Relaxed structures: Pm-3m SrMg(110) on Cmcm NbB(010)

4 cells of SrMg(110) on 9 of NbB(010), with [1-1-2] along [100]; the film is strained by −1.6% and −3.5% in the plane and +1.0% along its normal. The learned potential PET-MAD placed the film on the substrate, for up to three pairs of terminations. DFT then relaxed up to 6 Å on each side of the interface, with the rest of the substrate held and the rest of the film rigid, and the same atoms of each slab alone.

The interface (54 B, 16 Mg, 54 Nb and 16 Sr atoms), relaxed in r2SCAN+rVV10:
140
Lattice="0 9.8767 0 -9.4926 -3.2922 0 0 0 35.84" pbc="T T F"
Nb -8.705 -0.001 6.514
Nb -5.54 -0.001 6.514
Nb -2.376 -0.001 6.514
Nb -8.705 3.291 6.514
Nb -5.54 3.291 6.514
Nb -2.376 3.291 6.514
Nb -8.705 6.583 6.514
Nb -5.54 6.583 6.514
Nb -2.376 6.583 6.514
B -7.122 -1.651 7.251
B -7.122 1.641 7.251
B -3.958 1.642 7.251
B -0.794 1.641 7.251
B -7.122 4.934 7.251
B -3.958 4.934 7.251
B -0.794 4.934 7.251
B -3.958 8.226 7.251
B -0.794 8.226 7.251
B -8.703 -1.647 8.236
B -5.539 -1.647 8.236
B -8.703 1.645 8.236
B -5.539 1.645 8.236
B -2.375 1.645 8.236
B -8.703 4.937 8.236
B -5.539 4.937 8.236
B -2.375 4.937 8.236
B -2.375 8.229 8.236
Nb -7.119 -0.002 8.995
Nb -3.954 -0.002 8.995
Nb -0.79 -0.002 8.995
Nb -7.119 3.29 8.995
Nb -3.954 3.29 8.995
Nb -0.79 3.29 8.995
Nb -7.119 6.582 8.995
Nb -3.954 6.582 8.995
Nb -0.79 6.582 8.995
Nb -8.702 -1.645 10.812
Nb -5.537 -1.645 10.812
Nb -8.702 1.647 10.812
Nb -5.537 1.647 10.812
Nb -2.373 1.647 10.812
Nb -8.702 4.939 10.812
Nb -5.537 4.939 10.812
Nb -2.373 4.939 10.812
Nb -2.373 8.231 10.812
B -7.119 0 11.566
B -3.955 0 11.566
B -0.791 0 11.566
B -7.119 3.292 11.566
B -3.955 3.292 11.566
B -0.791 3.292 11.566
B -7.119 6.584 11.566
B -3.955 6.584 11.566
B -0.791 6.584 11.566
B -8.702 0 12.592
B -5.537 0 12.592
B -2.373 0 12.592
B -8.702 3.292 12.592
B -5.537 3.292 12.592
B -2.373 3.292 12.592
B -8.702 6.585 12.592
B -5.537 6.585 12.592
B -2.373 6.585 12.592
Nb -7.121 -1.649 13.338
Nb -7.12 1.647 13.332
Nb -3.956 1.645 13.333
Nb -0.794 1.643 13.338
Nb -7.118 4.942 13.338
Nb -3.952 4.942 13.338
Nb -0.79 4.94 13.335
Nb -3.952 8.229 13.341
Nb -0.795 8.231 13.342
Nb -8.707 -0.014 15.168
Nb -5.541 -0.008 15.176
Nb -2.384 -0.006 15.206
Nb -8.697 3.299 15.18
Nb -5.53 3.309 15.166
Nb -2.373 3.294 15.178
Nb -8.714 6.58 15.195
Nb -5.525 6.59 15.198
Nb -2.364 6.588 15.21
B -7.119 1.647 15.916
B -7.129 -1.66 15.973
B -0.802 1.64 15.977
B -3.964 1.654 15.956
B -3.943 4.943 15.986
B -0.782 4.93 15.967
B -7.11 4.955 15.973
B -3.952 8.238 16.029
B -0.796 8.225 16.025
B -8.716 -1.669 16.944
B -5.542 -1.646 16.934
B -8.684 1.639 16.885
B -5.553 1.655 16.869
B -2.394 1.662 16.904
B -8.699 4.941 16.935
B -2.352 4.92 16.917
B -5.523 4.961 16.949
B -2.376 8.231 17.004
Nb -7.139 -0.017 17.656
Nb -7.095 3.313 17.651
Nb -3.966 3.293 17.714
Nb -0.775 3.28 17.713
Nb -7.121 6.586 17.735
Nb -0.827 0.012 17.75
Nb -4.023 0.063 17.76
Nb -0.728 6.532 17.758
Nb -3.926 6.573 17.757
Mg -5.649 -1.586 19.688
Mg -8.614 4.89 19.665
Mg -2.004 4.839 19.843
Mg -2.778 1.735 19.875
Sr -7.334 1.654 20.422
Sr -5.295 4.902 20.45
Sr -2.38 8.222 20.425
Sr -8.989 -1.645 20.452
Sr -4.794 0.024 23.197
Mg -1.229 0.085 23.317
Sr -2.425 3.32 23.286
Mg -3.647 6.558 23.318
Sr -0.081 6.612 23.282
Sr -7.174 6.594 23.447
Mg -8.319 0.041 23.516
Mg -6.061 3.275 23.504
Sr -7.176 1.658 26.293
Sr -0.057 1.658 26.293
Sr -4.803 4.95 26.293
Sr -2.43 8.242 26.293
Mg -5.986 -1.634 26.474
Mg -3.612 1.658 26.474
Mg -8.359 4.951 26.474
Mg -1.239 4.95 26.474
Mg -8.362 0.015 29.11
Mg -1.243 0.015 29.11
Mg -5.989 3.307 29.11
Mg -3.616 6.599 29.11
Sr -4.802 0.015 29.417
Sr -2.429 3.307 29.417
Sr -7.175 6.599 29.417
Sr -0.056 6.599 29.417

The strained slab of Pm-3m SrMg(110) alone (16 Mg and 16 Sr atoms), relaxed in r2SCAN+rVV10:
32
Lattice="0 9.8767 0 -9.4926 -3.2922 0 0 0 22.4" pbc="T T F"
Sr -7.176 1.667 6.605
Sr -0.055 1.667 6.607
Sr -4.805 4.964 6.6
Sr -2.43 8.256 6.602
Mg -5.992 -1.623 7.045
Mg -3.614 1.674 7.046
Mg -8.361 4.962 7.043
Mg -1.249 4.96 7.039
Mg -8.361 0.02 9.521
Mg -1.242 0.023 9.522
Mg -5.988 3.313 9.517
Mg -3.614 6.606 9.516
Sr -0.057 6.606 9.85
Sr -4.804 0.018 9.854
Sr -2.429 3.317 9.854
Sr -7.177 6.607 9.854
Sr -7.18 1.665 12.676
Sr -0.061 1.665 12.676
Sr -4.807 4.958 12.676
Sr -2.434 8.25 12.676
Mg -5.99 -1.626 12.857
Mg -3.616 1.666 12.857
Mg -8.363 4.958 12.857
Mg -1.243 4.958 12.857
Mg -8.366 0.022 15.493
Mg -1.247 0.022 15.493
Mg -5.993 3.314 15.493
Mg -3.62 6.607 15.493
Sr -4.806 0.022 15.8
Sr -2.433 3.315 15.8
Sr -7.179 6.607 15.8
Sr -0.06 6.607 15.8
